Relaxed structures: Fm-3m Ag(111) on P63/mmc Ti2InN(0001)

13 cells of Ag(111) on 12 of Ti2InN(0001), with [3-41] along [1-100]; the film is strained by +2.0% and +2.0% in the plane and −1.4% along its normal. The learned potential PET-MAD placed the film on the substrate, for up to three pairs of terminations. DFT then relaxed up to 6 Å on each side of the interface, with the rest of the substrate held and the rest of the film rigid, and the same atoms of each slab alone.

The interface (Ag65In24N24Ti48), relaxed in r2SCAN+rVV10:
161
Lattice="0 10.6173 0 -9.1948 -5.3086 0 0 0 38.4" pbc="T T F"
In -7.671 -0.897 7.579
In -4.606 -0.897 7.579
In -6.138 1.757 7.579
In -3.073 1.757 7.579
In -0.008 1.757 7.579
In -7.671 4.412 7.579
In -4.606 4.412 7.579
In -1.541 4.412 7.579
In -6.138 7.066 7.579
In -3.073 7.066 7.579
In -0.008 7.066 7.579
In -1.541 9.72 7.579
Ti -6.133 -1.774 10.034
Ti -7.666 0.88 10.034
Ti -4.601 0.88 10.034
Ti -1.536 0.88 10.034
Ti -6.133 3.534 10.034
Ti -3.068 3.534 10.034
Ti -0.004 3.534 10.034
Ti -7.666 6.189 10.034
Ti -4.601 6.189 10.034
Ti -1.536 6.189 10.034
Ti -3.068 8.843 10.034
Ti -0.004 8.843 10.034
N -7.667 -2.658 11.144
N -4.602 -2.657 11.144
N -6.134 -0.003 11.144
N -3.069 -0.003 11.144
N -0.004 -0.003 11.144
N -7.667 2.651 11.144
N -4.602 2.651 11.144
N -1.537 2.651 11.144
N -6.134 5.306 11.144
N -3.069 5.305 11.144
N -0.004 5.306 11.144
N -1.537 7.96 11.144
Ti -7.665 -0.888 12.245
Ti -4.601 -0.888 12.245
Ti -6.133 1.766 12.245
Ti -3.068 1.766 12.245
Ti -0.003 1.766 12.245
Ti -7.665 4.42 12.245
Ti -4.601 4.42 12.245
Ti -1.536 4.42 12.245
Ti -6.133 7.075 12.245
Ti -3.068 7.075 12.245
Ti -0.003 7.075 12.245
Ti -1.536 9.729 12.245
In -7.662 -4.424 14.601
In -6.13 -1.77 14.601
In -3.065 -1.77 14.601
In -7.662 0.885 14.601
In -4.597 0.885 14.601
In -1.532 0.885 14.601
In -6.13 3.539 14.601
In -3.065 3.539 14.601
In 0 3.539 14.601
In -4.597 6.193 14.601
In -1.532 6.193 14.601
In 0 8.848 14.601
Ti -7.662 -0.872 16.983
Ti -4.599 -0.883 16.988
Ti -1.547 -0.887 16.981
Ti -9.189 1.781 16.977
Ti -6.125 1.789 16.996
Ti -3.073 1.763 17.006
Ti -0.011 1.762 16.986
Ti -7.666 4.426 16.982
Ti -4.583 4.416 16.997
Ti -1.522 4.422 16.986
Ti -6.123 7.075 16.979
Ti -3.056 7.068 16.979
N -7.665 -2.659 18.046
N -4.61 -2.651 18.068
N -9.183 -0.008 18.078
N -6.156 0.004 18.077
N -3.098 -0.011 18.107
N 0 0.002 18.078
N -1.515 2.626 18.088
N -7.654 2.685 18.095
N -4.591 2.666 18.132
N -6.115 5.332 18.066
N -3.046 5.298 18.102
N -1.537 7.962 18.085
Ti -9.174 -1.798 19.182
Ti -6.162 -1.768 19.166
Ti -1.544 0.806 19.192
Ti -7.696 0.93 19.181
Ti -4.669 0.882 19.183
Ti -2.993 3.519 19.179
Ti -6.117 3.609 19.193
Ti -7.648 6.194 19.169
Ti -4.548 6.221 19.177
Ti -1.492 6.194 19.179
Ti -3.078 8.819 19.187
Ti -0.01 8.853 19.183
Ag -7.654 -2.825 21.501
Ag -4.743 -1.899 21.53
Ag -1.871 -1.074 21.517
Ag -6.943 -0.141 21.547
Ag -9.162 2.018 21.494
Ag -0.788 4.673 21.531
Ag -8.363 4.868 21.525
Ag -5.726 5.7 21.547
Ag -2.883 6.665 21.513
Ag -1.231 1.941 21.576
Ag -6.353 2.567 21.598
Ag -3.866 0.927 21.671
Ag -3.699 3.809 21.681
Ag -6.5 -1.614 23.905
Ag -3.639 -0.786 23.91
Ag -0.852 0.104 23.877
Ag -8.628 0.471 23.865
Ag -5.779 1.209 23.927
Ag -0.125 2.986 23.908
Ag -7.976 3.298 23.879
Ag -5.216 4.129 23.946
Ag -2.305 5.01 23.899
Ag -7.279 6.186 23.9
Ag -4.442 6.984 23.876
Ag -1.576 7.821 23.854
Ag -2.949 2.166 23.956
Ag -8.892 -4.022 26.214
Ag -6.062 -3.205 26.214
Ag -8.184 -1.163 26.214
Ag -5.355 -0.346 26.214
Ag -2.526 0.47 26.214
Ag -7.477 1.695 26.214
Ag -4.648 2.512 26.214
Ag -1.819 3.329 26.214
Ag -6.77 4.554 26.214
Ag -3.94 5.371 26.214
Ag -1.111 6.187 26.214
Ag -3.233 8.229 26.214
Ag -0.404 9.046 26.214
Ag -7.708 -2.8 28.535
Ag -4.879 -1.983 28.535
Ag -2.05 -1.167 28.535
Ag -7.001 0.058 28.535
Ag -4.172 0.875 28.535
Ag -1.343 1.692 28.535
Ag -9.123 2.1 28.535
Ag -6.294 2.917 28.535
Ag -3.465 3.734 28.535
Ag -0.636 4.55 28.535
Ag -8.416 4.959 28.535
Ag -5.587 5.775 28.535
Ag -2.757 6.592 28.535
Ag -6.533 -1.573 30.856
Ag -3.704 -0.756 30.856
Ag -0.875 0.06 30.856
Ag -8.655 0.468 30.856
Ag -5.826 1.285 30.856
Ag -2.997 2.102 30.856
Ag -0.168 2.919 30.856
Ag -7.948 3.327 30.856
Ag -5.119 4.144 30.856
Ag -2.289 4.96 30.856
Ag -7.241 6.185 30.856
Ag -4.411 7.002 30.856
Ag -1.582 7.819 30.856

The strained slab of Fm-3m Ag(111) alone (Ag65), relaxed in r2SCAN+rVV10:
65
Lattice="0 10.6173 0 -9.1948 -5.3086 0 0 0 22.4" pbc="T T F"
Ag -7.705 -2.787 6.6
Ag -4.876 -1.972 6.6
Ag -2.047 -1.155 6.6
Ag -6.998 0.071 6.6
Ag -4.169 0.886 6.6
Ag -1.34 1.704 6.6
Ag -9.12 2.113 6.6
Ag -6.291 2.929 6.6
Ag -3.461 3.747 6.6
Ag -0.632 4.562 6.6
Ag -8.413 4.971 6.6
Ag -5.584 5.788 6.6
Ag -2.754 6.605 6.6
Ag -6.52 -1.568 8.891
Ag -3.692 -0.752 8.891
Ag -0.864 0.066 8.891
Ag -8.642 0.475 8.891
Ag -5.812 1.291 8.891
Ag -2.985 2.108 8.891
Ag -0.155 2.925 8.891
Ag -7.936 3.333 8.891
Ag -5.107 4.149 8.891
Ag -2.277 4.966 8.891
Ag -7.229 6.191 8.891
Ag -4.399 7.006 8.891
Ag -1.57 7.824 8.891
Ag -8.883 -4.02 11.191
Ag -6.054 -3.203 11.191
Ag -8.176 -1.161 11.191
Ag -5.347 -0.344 11.191
Ag -2.518 0.472 11.191
Ag -7.469 1.697 11.191
Ag -4.64 2.514 11.191
Ag -1.81 3.331 11.191
Ag -6.761 4.556 11.191
Ag -3.932 5.373 11.191
Ag -1.103 6.189 11.191
Ag -3.225 8.231 11.191
Ag -0.396 9.048 11.191
Ag -7.7 -2.798 13.511
Ag -4.871 -1.981 13.511
Ag -2.042 -1.165 13.511
Ag -6.993 0.06 13.511
Ag -4.164 0.877 13.511
Ag -1.335 1.694 13.511
Ag -9.115 2.102 13.511
Ag -6.286 2.919 13.511
Ag -3.457 3.735 13.511
Ag -0.627 4.552 13.511
Ag -8.408 4.961 13.511
Ag -5.578 5.777 13.511
Ag -2.749 6.594 13.511
Ag -6.525 -1.571 15.833
Ag -3.696 -0.754 15.833
Ag -0.867 0.062 15.833
Ag -8.647 0.471 15.833
Ag -5.818 1.287 15.833
Ag -2.989 2.104 15.833
Ag -0.16 2.921 15.833
Ag -7.94 3.329 15.833
Ag -5.111 4.146 15.833
Ag -2.281 4.963 15.833
Ag -7.232 6.188 15.833
Ag -4.403 7.004 15.833
Ag -1.574 7.821 15.833
